Relaxed surfaces of In3SbS6 (P21/m)

Miller indices refer to the conventional cell with roughly a = 10.9 Å, b = 3.9 Å, c = 13.0 Å, beta = 112.5°. A slab's termination, or an adsorbate's site, needn't be the most stable one. Unless it was free, the lattice is the bulk crystal's, which may come from another functional.

A (101) slab (24 In, 48 S and 8 Sb atoms), relaxed in r2SCAN+rVV10 with the first 26 atoms held:
80
Lattice="7.7202 0 0 0 19.6948 0 0 0 26.7225" pbc="T T F"
Sb 0.965 11.393 11.83
Sb 4.825 11.393 11.83
Sb 2.895 14.955 11.8
Sb 6.755 14.955 11.8
S 2.895 4.061 13.214
S 6.755 4.061 13.214
S 0.965 13.481 13.24
S 4.825 13.481 13.24
S 0.965 7.591 13.277
S 4.825 7.591 13.277
S 0.965 0.686 13.428
S 4.825 0.686 13.428
S 0.965 17.024 13.36
S 4.825 17.024 13.36
S 2.895 10.608 13.509
S 6.755 10.608 13.509
In 2.895 18.759 13.857
In 6.755 18.759 13.857
In 2.895 6.318 14.286
In 6.755 6.318 14.286
In 0.965 2.951 14.436
In 4.825 2.951 14.436
In 2.895 12.485 15.237
In 6.755 12.485 15.237
In 0.965 9.118 15.388
In 4.825 9.118 15.388
S 2.895 15.176 7.103
S 6.755 15.176 7.103
S 0.965 8.354 7.228
S 4.825 8.354 7.228
S 0.965 11.694 7.342
S 4.825 11.694 7.342
In 2.895 10.001 7.782
In 6.755 10.001 7.781
S 0.965 18.749 7.763
S 4.825 18.749 7.763
In 0.965 13.956 8.266
In 4.825 13.956 8.266
In 2.895 17.261 8.485
In 6.755 17.261 8.485
S 2.895 5.963 9.574
S 6.755 5.964 9.577
S 0.965 2.63 9.713
S 4.825 2.63 9.713
In 0.965 7.696 9.673
In 4.825 7.696 9.673
In 0.965 0.181 10.059
In 4.825 0.181 10.059
S 0.965 15.76 10.072
S 4.825 15.76 10.072
S 2.895 9.345 10.261
S 6.755 9.345 10.261
S 2.895 12.901 10.373
S 6.755 12.901 10.373
In 2.895 3.857 10.733
In 6.755 3.856 10.733
S 2.895 18.63 10.884
S 6.755 18.63 10.884
S 0.965 5.073 15.807
S 4.825 5.073 15.807
In 0.965 16.387 15.797
In 4.825 16.387 15.797
S 2.895 2.123 16.169
S 6.755 2.122 16.169
S 2.895 14.747 16.252
S 6.755 14.747 16.252
S 2.895 18.114 16.313
S 6.755 18.114 16.313
S 2.895 7.939 16.392
S 6.755 7.94 16.392
S 0.965 11.393 16.457
S 4.825 11.393 16.457
Sb 2.895 4.029 17.702
Sb 6.755 4.028 17.702
Sb 0.965 0.489 18.318
Sb 4.825 0.489 18.318
S 0.965 2.934 19.105
S 4.825 2.934 19.105
S 2.895 0.007 19.838
S 6.755 0.008 19.838

A (101) slab (24 In, 48 S and 8 Sb atoms), relaxed in r2SCAN+rVV10 with the first 32 atoms held:
80
Lattice="7.7202 0 0 0 19.6948 0 0 0 26.4568" pbc="T T F"
In 0.965 7.589 11.186
In 4.825 7.589 11.186
S 0.965 15.74 11.534
S 4.825 15.74 11.534
S 2.895 5.967 11.615
S 6.755 5.967 11.615
S 2.895 9.324 11.683
S 6.755 9.324 11.683
S 0.965 2.592 11.83
S 4.825 2.592 11.83
S 2.895 12.866 11.803
S 6.755 12.866 11.803
S 2.895 18.757 11.767
S 6.755 18.757 11.767
Sb 0.965 11.393 13.243
Sb 4.825 11.393 13.243
Sb 2.895 14.955 13.214
Sb 6.755 14.955 13.214
S 2.895 4.061 14.627
S 6.755 4.061 14.627
S 0.965 7.591 14.69
S 4.825 7.591 14.69
S 0.965 13.481 14.654
S 4.825 13.481 14.654
S 0.965 0.686 14.842
S 4.825 0.686 14.842
S 0.965 17.024 14.774
S 4.825 17.024 14.774
S 2.895 10.608 14.922
S 6.755 10.608 14.922
In 2.895 18.759 15.27
In 6.755 18.759 15.27
Sb 4.674 2.45 7.43
Sb 6.355 6.091 7.45
S 4.413 4.764 8.246
S 0.319 4.874 8.551
S 2.868 14.968 8.56
S 6.66 15.007 8.553
S 4.728 18.429 8.611
S 5.149 8.025 8.663
S 1.134 8.351 8.699
S 0.847 11.736 8.704
S 0.924 18.52 8.678
S 2.747 1.961 8.82
S 4.789 11.493 8.762
S 6.493 1.68 8.863
In 6.833 9.932 9.259
In 2.726 10.2 9.347
In 6.69 17.283 9.647
In 2.832 17.233 9.685
In 4.77 13.833 9.809
In 0.887 13.961 9.757
In 6.788 3.683 10.498
In 4.841 0.386 10.623
In 2.923 3.676 10.672
In 0.974 0.309 10.801
In 6.746 6.344 15.656
In 4.797 2.977 15.784
In 2.88 6.267 15.834
In 0.932 2.969 15.959
In 2.951 12.515 16.647
In 6.834 12.387 16.7
In 1.03 9.065 16.81
In 4.889 9.115 16.772
In 4.994 16.148 17.109
In 0.887 16.416 17.198
S 4.973 4.692 17.637
S 1.227 4.973 17.594
S 2.931 14.855 17.695
S 6.797 7.828 17.779
S 2.992 7.919 17.846
S 6.873 14.612 17.753
S 6.586 17.996 17.758
S 2.571 18.323 17.794
S 7.401 1.779 17.906
S 1.06 11.341 17.903
S 4.852 11.38 17.896
S 3.307 1.889 18.211
Sb 1.365 0.562 19.007
Sb 3.047 4.203 19.027

A (100) slab (12 In, 24 S and 4 Sb atoms), relaxed in r2SCAN+rVV10 with the first 20 atoms held:
40
Lattice="3.8601 0 0 0 12.474 0 0 0 32.1902" pbc="T T F"
S 0.965 3.308 11.788
S 0.965 9.752 11.813
In 2.895 11.029 13.088
S 2.895 6.364 13.235
S 0.965 0.182 13.499
In 0.965 7.991 13.646
S 2.895 3.238 14.946
S 2.895 9.268 14.921
In 0.965 1.674 15.478
S 0.965 6.295 16.712
S 2.895 12.309 16.742
In 2.895 4.692 16.978
Sb 0.965 10.322 17.288
S 0.965 2.479 17.899
S 2.895 8.822 18.377
Sb 2.895 0.979 18.988
In 0.965 6.608 19.298
S 0.965 11.466 19.534
S 2.895 5.006 19.564
In 2.895 9.627 20.798
S 2.895 7.472 6.981
S 0.965 1.304 7.31
Sb 0.965 5.702 7.652
S 0.965 10.306 7.761
In 2.895 12.142 7.916
S 2.895 4.18 8.885
Sb 2.895 8.733 9.11
In 0.965 1.86 9.781
S 0.965 6.934 9.813
S 2.895 0.31 10.36
In 2.895 4.828 11.312
S 0.965 1.925 21.33
S 0.965 8.039 21.36
In 2.895 3.158 22.665
S 2.895 11.054 22.78
S 0.965 4.795 22.906
In 0.965 0.253 23.238
In 0.965 6.97 23.997
S 2.895 1.461 24.511
S 2.895 7.924 25.008

A (001) slab (6 In, 12 S and 2 Sb atoms), relaxed in r2SCAN+rVV10:
20
Lattice="3.8601 0 0 0 10.6611 0 0 0 27.9307" pbc="T T F"
S 0.965 6.799 7.324
In 2.895 5.709 8.207
S 2.895 3.462 9.135
In 0.965 3.522 10.834
S 0.965 6.09 11.063
S 0.965 1.047 11.182
In 2.895 0.058 12.527
Sb 2.895 6.309 12.844
S 2.895 3.808 12.905
S 0.965 8.93 13.006
S 2.895 0.799 14.924
S 0.965 5.921 15.026
Sb 0.965 3.421 15.087
In 0.965 9.671 15.404
S 2.895 8.682 16.749
S 2.895 3.639 16.867
In 2.895 6.207 17.096
S 0.965 6.267 18.795
In 0.965 4.02 19.724
S 2.895 2.93 20.607

A (201) slab (36 In, 72 S and 12 Sb atoms), relaxed in r2SCAN+rVV10 with the first 40 atoms held:
120
Lattice="7.7202 0 0 0 31.198 0 0 0 25.0773" pbc="T T F"
S 0.965 7.2 10.985
S 4.825 7.2 10.985
S 2.895 23.019 11.081
S 6.755 23.019 11.081
S 0.965 25.89 11.374
S 4.825 25.89 11.374
In 0.965 30.249 11.443
In 4.825 30.249 11.443
S 0.965 10.481 11.702
S 4.825 10.481 11.702
In 2.895 8.806 11.809
In 6.755 8.806 11.809
In 2.895 2.384 11.947
In 6.755 2.384 11.947
S 2.895 13.833 12.145
S 6.755 13.833 12.145
Sb 0.965 21.294 12.208
Sb 4.825 21.294 12.208
S 2.895 28.805 12.186
S 6.755 28.805 12.186
S 0.965 1.058 12.932
S 4.825 1.058 12.932
S 0.965 17.284 12.891
S 4.825 17.284 12.891
Sb 2.895 24.795 12.869
Sb 6.755 24.795 12.869
In 0.965 12.507 13.13
In 4.825 12.507 13.13
In 0.965 6.085 13.269
In 4.825 6.085 13.269
S 2.895 4.41 13.375
S 6.755 4.41 13.375
In 2.895 15.839 13.635
In 6.755 15.839 13.635
S 2.895 20.199 13.704
S 6.755 20.199 13.704
S 0.965 23.07 13.997
S 4.825 23.07 13.997
S 2.895 7.69 14.092
S 6.755 7.69 14.092
S 4.825 19.168 7.049
S 0.965 6.386 7.116
S 4.825 6.384 7.116
S 0.965 19.169 7.052
S 2.894 3.389 7.413
S 6.756 3.388 7.414
In 2.896 20.696 7.922
In 6.754 20.696 7.921
S 0.965 22.406 7.87
S 4.825 22.406 7.868
S 2.895 25.729 8.282
S 6.756 25.729 8.282
Sb 2.895 5.678 8.54
Sb 6.755 5.678 8.54
Sb 0.966 2.023 8.58
Sb 4.824 2.024 8.58
S 2.895 9.304 8.622
S 6.755 9.303 8.625
S 0.964 13.047 8.551
S 4.826 13.047 8.552
S 2.894 16.424 8.859
S 6.755 16.425 8.858
In 0.965 10.639 9.112
In 4.825 10.639 9.112
S 0.965 29.101 9.077
S 4.825 29.1 9.077
In 0.965 18.117 9.333
In 4.824 18.115 9.329
In 0.965 24.419 9.28
In 4.826 24.42 9.28
In 2.895 14.19 9.658
In 6.755 14.19 9.659
In 2.895 27.704 9.797
In 6.755 27.704 9.797
S 2.895 0.618 10.157
S 6.755 0.617 10.158
S 2.896 19.575 10.248
S 6.753 19.576 10.249
S 0.965 3.598 10.475
S 4.825 3.598 10.473
S 2.895 11.293 14.604
S 6.755 11.293 14.602
S 0.968 26.513 14.828
S 4.824 26.514 14.829
S 0.965 14.274 14.919
S 4.825 14.273 14.921
In 0.965 18.385 15.28
In 4.825 18.385 15.28
In 0.965 0.7 15.419
In 4.825 0.701 15.419
In 2.896 27.974 15.748
In 6.756 27.972 15.744
In 2.894 21.669 15.798
In 6.755 21.67 15.797
In 2.895 4.252 15.965
In 6.755 4.252 15.965
S 2.895 16.989 16.001
S 6.755 16.988 16
S 0.966 29.664 16.219
S 4.826 29.665 16.218
S 2.895 1.844 16.526
S 6.756 1.844 16.526
S 0.965 5.588 16.452
S 4.825 5.587 16.455
Sb 0.965 9.213 16.537
Sb 4.825 9.213 16.537
Sb 2.896 12.867 16.498
Sb 6.754 12.868 16.497
S 0.965 20.36 16.795
S 4.825 20.36 16.795
S 2.895 23.683 17.209
S 6.756 23.683 17.207
In 0.966 25.393 17.156
In 4.825 25.393 17.155
S 0.964 11.502 17.663
S 4.826 11.502 17.664
S 2.895 8.506 17.962
S 6.755 8.505 17.961
S 2.896 26.921 18.029
S 6.756 26.92 18.025
